Relaxed point defects in AlC3Si3N (P3m1)

Each is one defect in a periodic cell, named by the atoms that it adds and removes. Nearby atoms may have rearranged, and its site needn't be the most stable one. Unless it was free, the lattice is the bulk crystal's, which may come from another functional.

B in place of one Si atom (Al12BC36N12Si35, charge -1), loosely relaxed in r2SCAN:
96
Lattice="0 0 10.0741 9.2478 5.3392 0 0 10.6785 0" pbc="T T T"
C 0.003 0.002 1.892
C 1.539 2.663 1.892
C 4.626 2.671 1.915
C 0 5.335 1.916
C 3.082 5.338 1.916
C 6.166 5.341 1.915
C 1.54 8.007 1.915
C 4.62 8.012 1.915
C 7.703 8.009 1.915
C 3.075 10.682 1.892
C 6.163 10.679 1.915
C 7.708 13.349 1.916
Si 0.002 1.776 2.507
Si 3.076 1.777 2.506
Si 1.541 4.435 2.511
Si 4.624 4.449 2.514
Si 7.715 4.455 2.511
Si 0 7.116 2.514
Si 3.079 7.117 2.514
Si 6.161 7.121 2.514
Si 1.539 9.794 2.508
Si 4.61 9.797 2.511
Si 7.703 9.788 2.514
Si 6.165 12.459 2.514
C -0.001 1.779 4.429
C 3.08 1.78 4.427
C 1.542 4.432 4.443
C 4.627 4.45 4.435
C 7.72 4.457 4.443
C 0.001 7.115 4.435
C 3.08 7.117 4.435
C 6.161 7.122 4.435
C 1.54 9.79 4.429
C 4.607 9.798 4.442
C 7.703 9.789 4.435
C 6.167 12.46 4.435
Si 4.621 2.668 5.03
Si 0.003 5.332 5.034
Si 3.081 5.334 5.033
Si 6.172 5.341 5.033
Si 1.541 8.013 5.031
Si 4.619 8.015 5.033
Si 7.708 8.007 5.031
Si 6.159 10.679 5.033
Si 7.712 13.352 5.033
Si 0.022 0.014 5.074
Si 1.541 2.643 5.073
Si 3.059 10.693 5.073
C 4.627 2.671 6.944
C 0.003 5.321 6.949
C 3.079 5.322 6.949
C 6.182 5.345 6.949
C 1.541 8.005 6.945
C 4.609 8.021 6.949
C 7.702 8.011 6.945
C 6.148 10.684 6.949
C 7.719 13.36 6.949
C 0.1 0.058 6.987
C 1.541 2.555 6.987
C 2.981 10.736 6.987
Si 0.023 3.517 7.542
Si 3.06 3.518 7.541
Si 6.168 3.561 7.542
Si 1.542 6.226 7.542
Si 4.625 6.229 7.543
Si 7.755 6.231 7.542
Si 0.025 8.94 7.542
Si 3.058 8.94 7.542
Si 6.162 8.901 7.542
Si 4.576 11.569 7.541
Si 7.707 11.569 7.543
B 1.542 0.89 7.56
N 1.542 0.891 9.219
N 3.088 3.558 9.327
N 6.169 3.561 9.327
N 1.542 6.227 9.327
N 4.625 6.23 9.328
N 7.707 6.235 9.328
N 0.005 8.897 9.328
N 3.079 8.897 9.328
N 6.163 8.901 9.327
N 9.245 8.897 9.328
N 4.625 11.573 9.327
N 7.708 11.569 9.328
Al 0.035 0.021 9.97
Al 1.542 2.63 9.97
Al 4.623 2.669 10.018
Al 0.002 5.331 10.017
Al 3.082 5.331 10.017
Al 6.174 5.343 10.016
Al 1.542 8.01 10.018
Al 4.617 8.015 10.017
Al 7.708 8.009 10.018
Al 3.048 10.699 9.97
Al 6.158 10.683 10.017
Al 7.714 13.354 10.017

B in place of one Si atom (Al12BC36N12Si35, charge +1), loosely relaxed in r2SCAN:
96
Lattice="0 0 10.0741 9.2478 5.3392 0 0 10.6785 0" pbc="T T T"
C 4.597 2.664 1.909
C 3.061 5.323 1.91
C 6.152 5.337 1.911
C 1.533 8.04 1.909
C 4.647 8.002 1.911
C 3.092 10.675 1.908
C 6.184 10.664 1.909
C 9.245 10.694 1.91
C 7.712 13.378 1.91
C 1.413 2.601 1.975
C 9.244 5.487 1.972
C 7.823 7.943 1.987
B 0.001 1.778 2.141
Si 3.047 1.763 2.503
Si 1.505 4.431 2.507
Si 4.61 4.445 2.508
Si 7.706 4.492 2.507
Si 3.079 7.12 2.504
Si 6.196 7.101 2.513
Si 1.539 9.829 2.502
Si 4.634 9.782 2.509
Si 7.737 9.773 2.512
Si 6.164 12.462 2.504
Si 9.245 12.474 2.51
C 7.698 4.449 4.431
C 1.541 4.461 4.432
C 4.622 4.453 4.428
C 3.085 7.123 4.425
C 6.161 7.12 4.436
C 1.545 9.788 4.428
C 4.625 9.792 4.429
C 7.705 9.799 4.435
C 3.086 12.459 4.429
C 6.161 12.462 4.425
C 9.247 12.464 4.43
C 9.245 7.123 4.649
Si 1.588 2.702 5.013
Si 4.627 2.677 5.025
Si 3.088 5.348 5.025
Si 6.159 5.34 5.032
Si 0 5.35 5.032
Si 1.545 8.005 5.024
Si 4.619 8.016 5.027
Si 7.661 8.041 5.021
Si 0 10.625 5.013
Si 3.088 10.679 5.027
Si 6.161 10.688 5.027
Si 7.702 13.344 5.025
C -0.001 0.009 6.947
C 1.535 2.669 6.947
C 4.622 2.672 6.943
C 0 5.345 6.947
C 3.08 5.343 6.943
C 6.163 5.342 6.947
C 1.541 8.015 6.942
C 4.625 8.012 6.945
C 3.083 10.681 6.944
C 6.167 10.682 6.944
C 7.706 13.353 6.943
C 7.711 8.009 6.953
Si 0.001 3.571 7.546
Si 3.089 3.568 7.542
Si 6.164 3.561 7.543
Si 1.542 6.237 7.543
Si 4.621 6.232 7.543
Si 7.701 6.228 7.548
Si 0 8.895 7.544
Si 3.084 8.9 7.541
Si 6.161 8.906 7.546
Si 1.548 11.567 7.544
Si 4.628 11.571 7.541
Si 7.706 11.575 7.544
N 1.544 0.893 9.332
N 0.002 3.561 9.335
N 3.068 3.553 9.33
N 6.16 3.562 9.322
N 1.541 6.238 9.323
N 4.622 6.228 9.322
N 7.709 6.233 9.337
N 0.001 8.921 9.332
N 3.091 8.901 9.321
N 6.183 8.892 9.334
N 4.629 11.567 9.321
N 7.71 11.578 9.324
Al 0.005 0.016 10.036
Al 1.533 2.664 10.036
Al 3.078 5.342 10.016
Al 6.158 5.337 10.017
Al 0.002 5.353 10.017
Al 1.546 8.018 10.015
Al 4.628 8.006 10.017
Al 7.721 8.005 10.039
Al 3.094 10.676 10.014
Al 6.173 10.682 10.015
Al 4.622 13.345 10.015
Al 7.704 13.358 10.016

B in place of one Si atom (Al12BC36N12Si35, atomic moments summing to 0.5 μB), loosely relaxed in r2SCAN:
96
Lattice="0 0 10.0741 9.2478 5.3392 0 0 10.6785 0" pbc="T T T"
C 1.418 2.602 1.949
C 4.597 2.664 1.914
C 3.061 5.325 1.913
C 6.155 5.337 1.909
C -0.001 5.354 1.909
C 1.535 8.04 1.913
C 4.648 8.003 1.914
C 3.091 10.676 1.91
C 6.185 10.664 1.913
C 7.71 13.378 1.914
C 0 0.144 1.95
C 7.827 7.942 1.95
B 9.246 7.121 2.145
Si 3.036 1.768 2.507
Si 1.505 4.421 2.507
Si 4.613 4.447 2.509
Si 7.715 4.498 2.508
Si 3.081 7.122 2.508
Si 6.208 7.108 2.508
Si 1.53 9.837 2.508
Si 4.631 9.786 2.509
Si 7.74 9.761 2.508
Si 6.163 12.461 2.508
Si 9.246 12.472 2.509
C 3.083 1.782 4.43
C 1.54 4.454 4.43
C 4.623 4.452 4.43
C 7.704 4.453 4.431
C -0.001 7.123 4.43
C 3.082 7.122 4.431
C 6.163 7.121 4.431
C 1.542 9.792 4.43
C 4.624 9.792 4.431
C 7.707 9.794 4.43
C 6.164 12.461 4.431
C -0.001 1.783 4.607
Si 1.564 2.686 5.027
Si 4.624 2.673 5.024
Si 0 5.344 5.027
Si 3.082 5.343 5.024
Si 6.165 5.343 5.027
Si 1.541 8.012 5.025
Si 4.624 8.012 5.025
Si 7.684 8.025 5.027
Si 0 10.656 5.027
Si 3.083 10.682 5.027
Si 6.165 10.682 5.025
Si 7.706 13.351 5.025
C 4.621 2.672 6.946
C -0.001 5.344 6.945
C 3.081 5.341 6.946
C 6.164 5.342 6.945
C 1.54 8.014 6.946
C 4.625 8.012 6.946
C 3.083 10.681 6.946
C 6.166 10.681 6.946
C 7.706 13.353 6.946
C 0 0.003 6.953
C 1.541 2.673 6.953
C 7.706 8.012 6.953
Si 1.543 0.892 7.546
Si 0 3.565 7.545
Si 3.081 3.562 7.548
Si 6.164 3.562 7.542
Si 1.541 6.234 7.542
Si 4.623 6.232 7.542
Si 7.705 6.232 7.545
Si 0 8.904 7.548
Si 3.085 8.901 7.542
Si 6.167 8.902 7.548
Si 4.626 11.571 7.542
Si 7.707 11.574 7.542
N 1.545 0.892 9.329
N 0.001 3.566 9.328
N 3.074 3.558 9.334
N 6.161 3.561 9.324
N 1.542 6.238 9.324
N 4.621 6.229 9.325
N 7.705 6.231 9.328
N 0.001 8.913 9.334
N 3.089 8.9 9.325
N 6.176 8.897 9.334
N 4.629 11.569 9.325
N 7.708 11.577 9.324
Al 0.001 0.018 10.034
Al 1.529 2.666 10.034
Al 4.62 2.669 10.021
Al 0.001 5.348 10.017
Al 3.078 5.341 10.021
Al 6.162 5.34 10.018
Al 1.543 8.018 10.021
Al 4.629 8.008 10.021
Al 7.72 8.005 10.034
Al 3.088 10.679 10.018
Al 6.172 10.68 10.021
Al 7.706 13.357 10.021
